Relaxed surfaces of AgHg2InS4 (Cm)

Miller indices refer to the conventional cell with roughly a = 15.4 Å, b = 4.2 Å, c = 7.3 Å, beta = 117.4°. A slab's termination, or an adsorbate's site, needn't be the most stable one. Unless it was free, the lattice is the bulk crystal's, which may come from another functional.

A (20-1) slab (4 Ag, 8 Hg, 4 In and 16 S atoms), relaxed in RPBE with the first 18 atoms held:
32
Lattice="8.2319 0 0 -2.1907 8.2058 0 0 0 27.3541" pbc="T T F"
Hg 5.481 3.661 10.245
Hg 4.386 7.764 10.245
In 1.313 2.548 10.78
In 0.218 6.651 10.78
S 0.617 0.165 11.558
S -0.479 4.268 11.558
S 3.461 3.122 12.03
S 2.365 7.224 12.03
Hg 4.126 1.101 13.677
Hg 3.03 5.204 13.677
Ag 7.128 4.101 14.177
Ag 6.032 8.203 14.177
S 6.391 1.706 14.786
S 5.295 5.809 14.786
S 2.235 0.597 15.34
S 1.14 4.7 15.34
Hg 2.007 2.733 16.722
Hg 0.912 6.836 16.722
Ag 1.366 4.599 8.02
Hg 6.564 6.237 8.039
S 0.623 6.88 8.215
S 1.477 2.247 8.307
Ag 3.811 1.745 8.388
S 4.406 5.585 8.729
S 6.147 1.626 8.8
In 5.961 1.641 17.249
In 4.887 5.65 17.247
S 3.175 7.444 18.037
S 4.205 3.317 18.078
S -0.152 2.382 18.547
S -1.134 6.066 18.547
Hg 0.498 0.133 18.807

A (20-1) slab with N added as an adsorbate (4 Ag, 8 Hg, 4 In, 1 N and 16 S atoms), relaxed in RPBE with the first 23 atoms held:
33
Lattice="8.2319 0 0 -2.1907 8.2058 0 0 0 27.3541" pbc="T T F"
Hg 0.498 0.133 7.297
S -0.152 2.382 7.557
S -1.134 6.066 7.557
S 4.205 3.317 8.027
S 3.175 7.444 8.067
In 5.961 1.641 8.855
In 4.887 5.65 8.857
Hg 2.007 2.733 9.382
Hg 0.912 6.836 9.382
S 2.235 0.597 10.764
S 1.14 4.7 10.764
S 6.391 1.706 11.318
S 5.295 5.809 11.318
Ag 7.128 4.101 11.927
Ag 6.032 8.203 11.927
Hg 4.126 1.101 12.427
Hg 3.03 5.204 12.427
S 3.461 3.122 14.074
S 2.365 7.224 14.074
S 0.617 0.165 14.546
S -0.479 4.268 14.546
In 1.313 2.548 15.324
In 0.218 6.651 15.324
Hg 5.501 3.461 15.888
Hg 4.258 7.89 15.88
S 4.641 5.574 17.313
N 0.867 7.184 17.345
S 5.85 1.519 17.468
Ag 3.427 1.296 17.694
S 1.242 2.36 17.821
Ag 2.713 4.253 18.02
S 0.887 6.232 18.621
Hg 6.68 5.574 18.791

A (20-1) slab with N added as an adsorbate (4 Ag, 8 Hg, 4 In, 1 N and 16 S atoms), relaxed in RPBE with the first 23 atoms held:
33
Lattice="8.2319 0 0 -2.1907 8.2058 0 0 0 27.3541" pbc="T T F"
Hg 0.498 0.133 7.297
S -0.152 2.382 7.557
S -1.134 6.066 7.557
S 4.205 3.317 8.027
S 3.175 7.444 8.067
In 5.961 1.641 8.855
In 4.887 5.65 8.857
Hg 2.007 2.733 9.382
Hg 0.912 6.836 9.382
S 2.235 0.597 10.764
S 1.14 4.7 10.764
S 6.391 1.706 11.318
S 5.295 5.809 11.318
Ag 7.128 4.101 11.927
Ag 6.032 8.203 11.927
Hg 4.126 1.101 12.427
Hg 3.03 5.204 12.427
S 3.461 3.122 14.074
S 2.365 7.224 14.074
S 0.617 0.165 14.546
S -0.479 4.268 14.546
In 1.313 2.548 15.324
In 0.218 6.651 15.324
Hg 5.516 3.456 15.814
Hg 4.231 8.016 15.788
S 4.456 5.63 17.081
S 5.94 1.596 17.476
Ag 3.551 1.568 17.789
S 1.293 2.416 17.81
Ag 2.382 4.584 17.909
S 0.975 6.856 17.962
Hg 6.283 6.128 18.484
N -0.056 6.577 19.179

A (20-1) slab (4 Ag, 8 Hg, 4 In and 16 S atoms), relaxed in RPBE with the first 23 atoms held:
32
Lattice="8.2319 0 0 -2.1907 8.2058 0 0 0 27.3541" pbc="T T F"
Hg 0.498 0.133 7.297
S -0.152 2.382 7.557
S -1.134 6.066 7.557
S 4.205 3.317 8.027
S 3.175 7.444 8.067
In 5.961 1.641 8.855
In 4.887 5.65 8.857
Hg 2.007 2.733 9.382
Hg 0.912 6.836 9.382
S 2.235 0.597 10.764
S 1.14 4.7 10.764
S 6.391 1.706 11.318
S 5.295 5.809 11.318
Ag 7.128 4.101 11.927
Ag 6.032 8.203 11.927
Hg 4.126 1.101 12.427
Hg 3.03 5.204 12.427
S 3.461 3.122 14.074
S 2.365 7.224 14.074
S 0.617 0.165 14.546
S -0.479 4.268 14.546
In 1.313 2.548 15.324
In 0.218 6.651 15.324
Hg 5.392 3.558 15.858
Hg 3.96 7.894 16.033
S 4.338 5.595 17.359
S 6.145 1.705 17.472
S 1.453 2.293 17.813
Ag 3.791 1.834 17.862
S 0.562 6.914 17.888
Hg 6.489 6.296 17.989
Ag 1.321 4.643 18.094

A (20-1) slab with C added as an adsorbate (4 Ag, 1 C, 8 Hg, 4 In and 16 S atoms), relaxed in RPBE with the first 23 atoms held:
33
Lattice="8.2319 0 0 -2.1907 8.2058 0 0 0 27.3541" pbc="T T F"
Hg 0.498 0.133 7.297
S -0.152 2.382 7.557
S -1.134 6.066 7.557
S 4.205 3.317 8.027
S 3.175 7.444 8.067
In 5.961 1.641 8.855
In 4.887 5.65 8.857
Hg 2.007 2.733 9.382
Hg 0.912 6.836 9.382
S 2.235 0.597 10.764
S 1.14 4.7 10.764
S 6.391 1.706 11.318
S 5.295 5.809 11.318
Ag 7.128 4.101 11.927
Ag 6.032 8.203 11.927
Hg 4.126 1.101 12.427
Hg 3.03 5.204 12.427
S 3.461 3.122 14.074
S 2.365 7.224 14.074
S 0.617 0.165 14.546
S -0.479 4.268 14.546
In 1.313 2.548 15.324
In 0.218 6.651 15.324
Hg 3.916 6.644 15.842
Hg 5.516 2.828 16.116
S 5.166 5.634 17.595
S 0.873 7.239 17.72
Ag 4.902 0.732 17.941
S 1.51 2.53 18.026
Ag 1.204 4.914 18.143
Hg 6.052 7.763 18.223
C 0.07 1.646 18.523
S 6.817 2.333 18.834

A (20-1) slab with C added as an adsorbate (4 Ag, 1 C, 8 Hg, 4 In and 16 S atoms), relaxed in RPBE with the first 23 atoms held:
33
Lattice="8.2319 0 0 -2.1907 8.2058 0 0 0 27.3541" pbc="T T F"
Hg 0.498 0.133 7.297
S -0.152 2.382 7.557
S -1.134 6.066 7.557
S 4.205 3.317 8.027
S 3.175 7.444 8.067
In 5.961 1.641 8.855
In 4.887 5.65 8.857
Hg 2.007 2.733 9.382
Hg 0.912 6.836 9.382
S 2.235 0.597 10.764
S 1.14 4.7 10.764
S 6.391 1.706 11.318
S 5.295 5.809 11.318
Ag 7.128 4.101 11.927
Ag 6.032 8.203 11.927
Hg 4.126 1.101 12.427
Hg 3.03 5.204 12.427
S 3.461 3.122 14.074
S 2.365 7.224 14.074
S 0.617 0.165 14.546
S -0.479 4.268 14.546
In 1.313 2.548 15.324
In 0.218 6.651 15.324
Hg 5.867 4.379 16.103
Hg 3.546 7.83 16.159
S 1.438 2.379 17.809
S 4.407 4.976 17.805
S 0.467 6.995 17.824
C 6.579 0.251 18.022
Ag 0.905 4.67 18.119
Hg -1.858 7.696 18.13
Ag 3.912 2.518 18.324
S 5.835 1.172 19.144

A (20-1) slab (4 Ag, 8 Hg, 4 In and 16 S atoms), relaxed in RPBE with the first 23 atoms held:
32
Lattice="8.2319 0 0 -2.1907 8.2058 0 0 0 27.3541" pbc="T T F"
Hg 0.498 0.133 7.297
S -0.152 2.382 7.557
S -1.134 6.066 7.557
S 4.205 3.317 8.027
S 3.175 7.444 8.067
In 5.961 1.641 8.855
In 4.887 5.65 8.857
Hg 2.007 2.733 9.382
Hg 0.912 6.836 9.382
S 2.235 0.597 10.764
S 1.14 4.7 10.764
S 6.391 1.706 11.318
S 5.295 5.809 11.318
Ag 7.128 4.101 11.927
Ag 6.032 8.203 11.927
Hg 4.126 1.101 12.427
Hg 3.03 5.204 12.427
S 3.461 3.122 14.074
S 2.365 7.224 14.074
S 0.617 0.165 14.546
S -0.479 4.268 14.546
In 1.313 2.548 15.324
In 0.218 6.651 15.324
Hg 3.802 7.016 16.026
Hg 6.341 3.525 16.453
S 1.65 2.318 17.825
S 0.565 6.901 17.761
Ag 4.148 0.684 17.953
S 5.032 6.559 17.986
Hg 8.006 0.669 18.119
Ag 1.223 4.649 18.131
S 5.789 2.381 18.442

A (20-1) slab with H added as an adsorbate (4 Ag, 1 H, 8 Hg, 4 In and 16 S atoms), relaxed in RPBE with the first 23 atoms held:
33
Lattice="8.2319 0 0 -2.1907 8.2058 0 0 0 27.3541" pbc="T T F"
Hg 0.498 0.133 7.297
S -0.152 2.382 7.557
S -1.134 6.066 7.557
S 4.205 3.317 8.027
S 3.175 7.444 8.067
In 5.961 1.641 8.855
In 4.887 5.65 8.857
Hg 2.007 2.733 9.382
Hg 0.912 6.836 9.382
S 2.235 0.597 10.764
S 1.14 4.7 10.764
S 6.391 1.706 11.318
S 5.295 5.809 11.318
Ag 7.128 4.101 11.927
Ag 6.032 8.203 11.927
Hg 4.126 1.101 12.427
Hg 3.03 5.204 12.427
S 3.461 3.122 14.074
S 2.365 7.224 14.074
S 0.617 0.165 14.546
S -0.479 4.268 14.546
In 1.313 2.548 15.324
In 0.218 6.651 15.324
Hg 5.418 3.802 15.725
Hg 4.431 7.462 15.67
S 5.789 1.505 17.2
S 4.407 5.545 17.566
S 1.237 2.313 17.85
S 0.608 6.953 17.931
Ag 3.559 1.789 18.024
H 6.707 1.866 18.132
Ag 1.301 4.665 18.161
Hg -1.665 6.271 18.17

A (20-1) slab with H added as an adsorbate (4 Ag, 1 H, 8 Hg, 4 In and 16 S atoms), relaxed in RPBE with the first 25 atoms held:
33
Lattice="8.2319 0 0 -2.1907 8.2058 0 0 0 27.3541" pbc="T T F"
Ag 1.366 4.599 6.77
Hg 6.564 6.237 6.789
S 0.623 6.88 6.965
Ag 3.811 1.745 7.138
S 1.477 2.247 7.057
S 4.406 5.585 7.479
S 6.147 1.626 7.55
Hg 5.481 3.661 8.995
Hg 4.386 7.764 8.995
In 1.313 2.548 9.53
In 0.218 6.651 9.53
S 0.617 0.165 10.308
S -0.479 4.268 10.308
S 3.461 3.122 10.78
S 2.365 7.224 10.78
Hg 4.126 1.101 12.427
Hg 3.03 5.204 12.427
Ag 7.128 4.101 12.927
Ag 6.032 8.203 12.927
S 6.391 1.706 13.536
S 5.295 5.809 13.536
S 2.235 0.597 14.09
S 1.14 4.7 14.09
Hg 2.007 2.733 15.472
Hg 0.912 6.836 15.472
In 6.14 1.906 15.993
In 5.205 5.494 15.995
S 3.397 7.492 16.603
S 4.259 3.326 16.91
S -0.038 2.433 17.456
S -0.945 6.116 17.451
Hg 0.651 0.187 17.665
H 3.222 7.448 17.948
